Relaxed point defects in Mg11Cu4In9 (Cmmm)

Each is one defect in a periodic cell, named by the atoms that it adds and removes. Nearby atoms may have rearranged, and its site needn't be the most stable one. Unless it was free, the lattice is the bulk crystal's, which may come from another functional.

One Cu vacancy (Cu11In27Mg33), relaxed in r2SCAN:
71
Lattice="0 0 -10.8105 6.7423 -10.0615 0 0 -20.1231 0" pbc="T T T"
Mg 3.298 -23.554 -10.764
Mg 3.432 -6.633 -10.787
Mg 0.012 -3.18 -10.797
Mg 3.355 -13.435 -10.656
Mg 0.042 -12.571 -10.733
Mg 2.501 -10.097 -10.741
In 5.278 -24.899 -9.009
Cu 4.766 -22.09 -9.009
In 1.99 -21.577 -9.009
In 6.65 -20.039 -9.009
In 1.952 -18.546 -9.009
Cu 4.685 -18.076 -9.009
In 5.214 -15.349 -9.009
In 1.474 -15.015 -9.009
In 4.865 -11.533 -9.009
In 4.764 -8.571 -9.009
Cu 1.965 -8.076 -9.009
In 1.452 -5.3 -9.009
Mg 3.355 -13.435 -7.362
Mg 3.298 -23.554 -7.254
Mg 0.042 -12.571 -7.284
Mg 2.501 -10.097 -7.277
Mg 0.044 -20.098 -7.176
Mg 4.179 -20.054 -7.177
Mg 6.677 -17.569 -7.178
Mg 3.432 -6.633 -7.231
Mg 0.012 -3.18 -7.221
Mg 6.725 -27.03 -7.139
Mg 3.322 -16.727 -7.115
Cu 4.754 -22.144 -5.47
In 1.488 -14.804 -5.457
Cu 1.996 -12.064 -5.475
In 4.742 -11.586 -5.488
In 5.254 -24.892 -5.435
In 1.988 -21.642 -5.412
In 5.235 -15.27 -5.407
In 0.011 -10.067 -5.438
In 4.733 -8.579 -5.407
Cu 2.005 -8.066 -5.443
In 1.489 -5.268 -5.413
In 1.976 -18.64 -5.304
Cu 4.74 -18.102 -5.257
Mg 6.712 -26.976 -3.604
Mg 3.347 -23.539 -3.604
Mg 4.243 -20.217 -3.604
Mg 3.26 -16.584 -3.604
Mg 3.39 -13.418 -3.604
Mg 6.734 -13.231 -3.604
Mg 0.01 -12.577 -3.604
Mg 2.517 -10.089 -3.604
Mg 6.679 -10.103 -3.604
Mg 0.069 -7.518 -3.604
Mg 3.421 -6.639 -3.604
Cu 4.74 -18.102 -1.95
In 1.976 -18.64 -1.903
In 5.254 -24.892 -1.772
In 1.988 -21.642 -1.795
In 5.235 -15.27 -1.8
In 0.011 -10.067 -1.769
In 4.733 -8.579 -1.8
Cu 2.005 -8.066 -1.764
In 1.489 -5.268 -1.794
Cu 4.754 -22.144 -1.737
In 1.488 -14.804 -1.75
Cu 1.996 -12.064 -1.732
In 4.742 -11.586 -1.719
Mg 6.725 -27.03 -0.068
Mg 3.322 -16.727 -0.093
Mg 0.044 -20.098 -0.031
Mg 4.179 -20.054 -0.03
Mg 6.677 -17.569 -0.029

One Mg vacancy (Cu12In27Mg32), relaxed in r2SCAN:
71
Lattice="0 0 -10.8105 6.7423 -10.0615 0 0 -20.1231 0" pbc="T T T"
In 1.907 -21.586 -9.109
In 1.907 -18.661 -9.109
In 4.836 -11.524 -9.109
In 4.836 -8.599 -9.109
In 5.255 -24.892 -9.01
Cu 4.734 -22.128 -9.018
Cu 4.734 -18.119 -9.018
In 5.255 -15.354 -9.01
In 1.487 -14.831 -9.01
Cu 2.008 -12.066 -9.018
In 0 -10.062 -8.995
Cu 2.008 -8.057 -9.018
In 1.487 -5.292 -9.01
Mg 3.283 -23.522 -7.239
Mg 4.18 -20.123 -7.224
Mg 0 -16.943 -7.235
Mg 3.283 -16.724 -7.239
Mg 3.459 -13.46 -7.239
Mg 0 -12.587 -7.201
Mg 2.562 -10.062 -7.224
Mg 0 -7.536 -7.201
Mg 3.459 -6.663 -7.239
Mg 0 -3.18 -7.235
Mg 0 0 -7.227
In 5.237 -24.903 -5.405
Cu 4.72 -22.127 -5.405
In 1.956 -21.626 -5.405
In 1.956 -18.62 -5.405
Cu 4.72 -18.119 -5.405
In 5.237 -15.343 -5.405
In 1.505 -14.841 -5.405
Cu 2.022 -12.066 -5.405
In 4.786 -11.565 -5.405
In 0 -10.062 -5.405
In 4.786 -8.558 -5.405
Cu 2.022 -8.058 -5.405
In 1.505 -5.282 -5.405
Mg 3.283 -23.522 -3.572
Mg 4.18 -20.123 -3.587
Mg 0 -16.943 -3.576
Mg 3.283 -16.724 -3.572
Mg 3.459 -13.46 -3.572
Mg 0 -12.587 -3.609
Mg 2.562 -10.062 -3.587
Mg 0 -7.536 -3.609
Mg 3.459 -6.663 -3.572
Mg 0 -3.18 -3.576
Mg 0 0 -3.583
In 5.255 -24.892 -1.801
Cu 4.734 -22.128 -1.793
Cu 4.734 -18.119 -1.793
In 5.255 -15.354 -1.801
In 1.487 -14.831 -1.801
Cu 2.008 -12.066 -1.793
In 0 -10.062 -1.816
Cu 2.008 -8.057 -1.793
In 1.487 -5.292 -1.801
In 1.907 -21.586 -1.702
In 1.907 -18.661 -1.702
In 4.836 -11.524 -1.702
In 4.836 -8.599 -1.702
Mg 3.294 -23.548 0
Mg 4.214 -20.123 0
Mg 0 -16.936 0
Mg 3.294 -16.698 0
Mg 3.449 -13.486 0
Mg 0 -12.579 0
Mg 2.528 -10.062 0
Mg 0 -7.544 0
Mg 3.449 -6.637 0
Mg 0 -3.187 0

One In vacancy (Cu12In26Mg33), relaxed in r2SCAN:
71
Lattice="0 0 -10.8105 6.7423 -10.0615 0 0 -20.1231 0" pbc="T T T"
Mg 3.283 -23.528 -10.73
Mg 0.05 -20.074 -10.711
Mg 4.213 -20.011 -10.674
Mg 6.702 -17.626 -10.729
Mg 0.097 -16.98 -10.659
Mg 3.454 -6.605 -10.749
Mg 3.328 -16.883 -10.545
In 5.325 -24.851 -9.009
Cu 4.814 -22.089 -9.009
In 2.063 -21.435 -9.009
Cu 1.886 -18.723 -9.009
In 5.228 -15.17 -9.009
In 1.567 -14.807 -9.009
Cu 2.078 -12.094 -9.009
In 4.776 -11.63 -9.009
In 0.114 -10.145 -9.009
In 4.731 -8.606 -9.009
Cu 1.987 -8.094 -9.009
In 1.429 -5.297 -9.009
Mg 3.328 -16.883 -7.473
Mg 0.097 -16.98 -7.359
Mg 3.283 -23.528 -7.289
Mg 0.05 -20.074 -7.307
Mg 4.213 -20.011 -7.344
Mg 6.702 -17.626 -7.29
Mg 3.454 -6.605 -7.269
Mg 0.111 -12.594 -7.152
Mg 0.024 -3.126 -7.187
Mg 3.405 -13.43 -7.071
Mg 2.553 -10.137 -7.139
In 5.261 -24.917 -5.478
Cu 4.723 -22.093 -5.507
In 1.989 -18.598 -5.519
Cu 4.736 -18.12 -5.491
In 5.232 -15.406 -5.535
In 4.799 -8.517 -5.454
Cu 1.995 -8.012 -5.476
In 1.995 -21.607 -5.434
In 6.72 -20.106 -5.428
In 1.513 -14.922 -5.388
In 1.484 -5.27 -5.445
In 4.814 -11.507 -5.32
Cu 2.013 -12.073 -5.138
Mg 3.361 -23.517 -3.604
Mg 6.598 -22.666 -3.604
Mg 0.092 -20.06 -3.604
Mg 4.203 -20.099 -3.604
Mg 6.723 -17.586 -3.604
Mg 0.01 -16.935 -3.604
Mg 3.361 -16.783 -3.604
Mg 3.561 -13.623 -3.604
Mg 2.526 -9.9 -3.604
Mg 3.412 -6.632 -3.604
Mg 0.039 -3.217 -3.604
Cu 2.013 -12.073 -2.07
In 4.814 -11.507 -1.887
In 1.995 -21.607 -1.774
In 6.72 -20.106 -1.78
In 1.513 -14.922 -1.819
In 4.799 -8.517 -1.754
In 1.484 -5.27 -1.763
In 5.261 -24.917 -1.73
Cu 4.723 -22.093 -1.701
In 1.989 -18.598 -1.689
Cu 4.736 -18.12 -1.717
In 5.232 -15.406 -1.673
Cu 1.995 -8.012 -1.732
Mg 3.405 -13.43 -0.137
Mg 0.111 -12.594 -0.056
Mg 2.553 -10.137 -0.068
Mg 0.024 -3.126 -0.021
